Relaxed structures: P63/mmc Ta3AlC2(0001) on I4/mmm MoSi2(001)

6 cells of Ta3AlC2(0001) on 5 of MoSi2(001), with [11-20] along [100]; the film is strained by +3.8% and −0.1% in the plane and −1.6% along its normal. The learned potential PET-MAD placed the film on the substrate, for up to three pairs of terminations. DFT then relaxed up to 6 Å on each side of the interface, with the rest of the substrate held and the rest of the film rigid, and the same atoms of each slab alone.

The interface (12 Al, 24 C, 15 Mo, 30 Si and 36 Ta atoms), relaxed in r2SCAN+rVV10:
117
Lattice="3.1979 0 0 0 15.9895 0 0 0 43.2" pbc="T T F"
Si 1.601 1.596 7.214
Si 1.601 4.794 7.214
Si 1.601 7.992 7.214
Si 1.601 11.19 7.214
Si 1.601 14.388 7.214
Mo 0 3.196 8.454
Mo 0 6.394 8.454
Mo 0 9.592 8.454
Mo 0 12.79 8.454
Mo 0 15.988 8.454
Si 1.599 1.598 9.71
Si 1.599 4.795 9.71
Si 1.599 7.993 9.71
Si 1.599 11.191 9.71
Si 1.599 14.389 9.71
Si 0 0 11.013
Si 0 3.198 11.013
Si 0 6.396 11.013
Si 0 9.594 11.013
Si 0 12.792 11.013
Mo 1.599 1.599 12.285
Mo 1.599 4.797 12.285
Mo 1.599 7.995 12.285
Mo 1.599 11.193 12.285
Mo 1.599 14.391 12.285
Si 0 6.395 13.543
Si 0 12.787 13.547
Si 0 0.01 13.617
Si 0 3.189 13.62
Si 0 9.598 13.565
Si 1.599 4.764 14.922
Si 1.599 8.065 14.856
Si 1.599 11.123 14.868
Si 1.599 14.388 14.887
Si 1.599 1.602 15.014
Mo 0 6.463 16.064
Mo 0 12.707 16.073
Mo 0 9.591 16.242
Mo 0 15.949 16.264
Mo 0 3.271 16.416
Si 1.599 5.242 17.418
Si 1.599 7.871 17.367
Si 1.599 11.309 17.412
Si 1.599 14.029 17.352
Si 1.599 1.508 17.5
Ta 0 6.742 19.343
Ta 1.599 9.463 19.389
Ta 0 12.229 19.384
Ta 0 1.522 19.534
Ta 1.599 3.987 19.502
Ta 1.599 14.94 19.581
C 0 10.386 20.596
C 0 5.005 20.661
C 1.599 7.657 20.655
C 1.599 13.073 20.697
C 1.599 2.333 20.826
C 0 15.716 20.774
Ta 0 8.575 21.944
Ta 1.599 11.238 21.928
Ta 1.599 5.907 21.991
Ta 0 13.897 22.006
Ta 1.599 0.581 22.058
Ta 0 3.249 22.067
C 0 1.462 23.335
C 1.599 4.139 23.318
C 0 6.793 23.28
C 1.599 9.45 23.259
C 0 12.098 23.278
C 1.599 14.766 23.315
Ta 1.599 2.332 24.533
Ta 0 4.997 24.533
Ta 1.599 7.662 24.533
Ta 0 10.327 24.533
Ta 1.599 12.992 24.533
Ta 0 15.657 24.533
Al 1.6 0.541 26.728
Al 0.001 3.206 26.728
Al 1.6 5.871 26.728
Al 0.001 8.536 26.728
Al 1.6 11.201 26.728
Al 0.001 13.865 26.728
Ta 1.601 2.333 28.926
Ta 0.002 4.998 28.926
Ta 1.601 7.662 28.926
Ta 0.002 10.327 28.926
Ta 1.601 12.992 28.926
Ta 0.002 15.657 28.926
C 0.001 1.46 30.152
C 1.6 4.125 30.152
C 0.001 6.79 30.152
C 1.6 9.455 30.152
C 0.001 12.12 30.152
C 1.6 14.785 30.152
Ta 1.601 0.585 31.445
Ta 0.002 3.249 31.445
Ta 1.601 5.915 31.445
Ta 0.002 8.579 31.445
Ta 1.601 11.244 31.445
Ta 0.002 13.909 31.445
C 1.6 2.371 32.74
C 0.001 5.036 32.74
C 1.6 7.701 32.74
C 0.001 10.366 32.74
C 1.6 13.03 32.74
C 0.001 15.695 32.74
Ta 0.001 1.498 33.949
Ta 1.6 4.163 33.949
Ta 0.001 6.828 33.949
Ta 1.6 9.493 33.949
Ta 0.001 12.158 33.949
Ta 1.6 14.823 33.949
Al 1.603 0.624 36.116
Al 0.004 3.289 36.116
Al 1.603 5.954 36.116
Al 0.004 8.619 36.116
Al 1.603 11.284 36.116
Al 0.004 13.948 36.116

The strained slab of P63/mmc Ta3AlC2(0001) alone (12 Al, 24 C and 36 Ta atoms), relaxed in r2SCAN+rVV10:
72
Lattice="3.1979 0 0 0 15.9895 0 0 0 30.24" pbc="T T F"
Ta 3.193 1.541 6.846
Ta 1.594 4.206 6.846
Ta 3.193 6.871 6.846
Ta 1.594 9.536 6.846
Ta 3.193 12.201 6.846
Ta 1.594 14.866 6.846
C 1.594 2.422 7.998
C 3.193 5.086 7.998
C 1.594 7.751 7.998
C 3.193 10.416 7.998
C 1.594 13.081 7.997
C 3.193 15.746 7.998
Ta 1.594 0.635 9.309
Ta 3.193 3.299 9.309
Ta 1.594 5.964 9.309
Ta 3.193 8.628 9.309
Ta 1.594 11.294 9.309
Ta 3.192 13.958 9.309
C 3.193 1.515 10.625
C 1.594 4.18 10.625
C 3.193 6.844 10.625
C 1.594 9.509 10.625
C 3.193 12.174 10.625
C 1.594 14.839 10.625
Ta 1.594 2.398 11.836
Ta 3.193 5.063 11.836
Ta 1.594 7.728 11.836
Ta 3.193 10.393 11.836
Ta 1.594 13.058 11.836
Ta 3.193 15.722 11.836
Al 1.594 0.606 14.031
Al 3.193 3.271 14.031
Al 1.594 5.936 14.031
Al 3.193 8.601 14.031
Al 1.594 11.266 14.031
Al 3.193 13.931 14.031
Ta 1.595 2.398 16.229
Ta 3.194 5.063 16.229
Ta 1.595 7.728 16.229
Ta 3.194 10.393 16.229
Ta 1.595 13.058 16.229
Ta 3.194 15.723 16.229
C 3.194 1.526 17.455
C 1.595 4.191 17.455
C 3.194 6.855 17.455
C 1.595 9.52 17.455
C 3.194 12.185 17.455
C 1.595 14.85 17.455
Ta 1.596 0.65 18.748
Ta 3.195 3.315 18.748
Ta 1.596 5.98 18.748
Ta 3.195 8.645 18.748
Ta 1.596 11.31 18.748
Ta 3.195 13.975 18.748
C 1.595 2.436 20.043
C 3.194 5.101 20.043
C 1.595 7.766 20.043
C 3.194 10.431 20.043
C 1.595 13.096 20.043
C 3.194 15.761 20.043
Ta 3.193 1.564 21.252
Ta 1.595 4.229 21.252
Ta 3.193 6.894 21.252
Ta 1.595 9.559 21.252
Ta 3.193 12.223 21.252
Ta 1.595 14.889 21.252
Al 1.597 0.689 23.419
Al 3.196 3.354 23.419
Al 1.597 6.019 23.419
Al 3.196 8.684 23.419
Al 1.597 11.349 23.419
Al 3.196 14.014 23.419
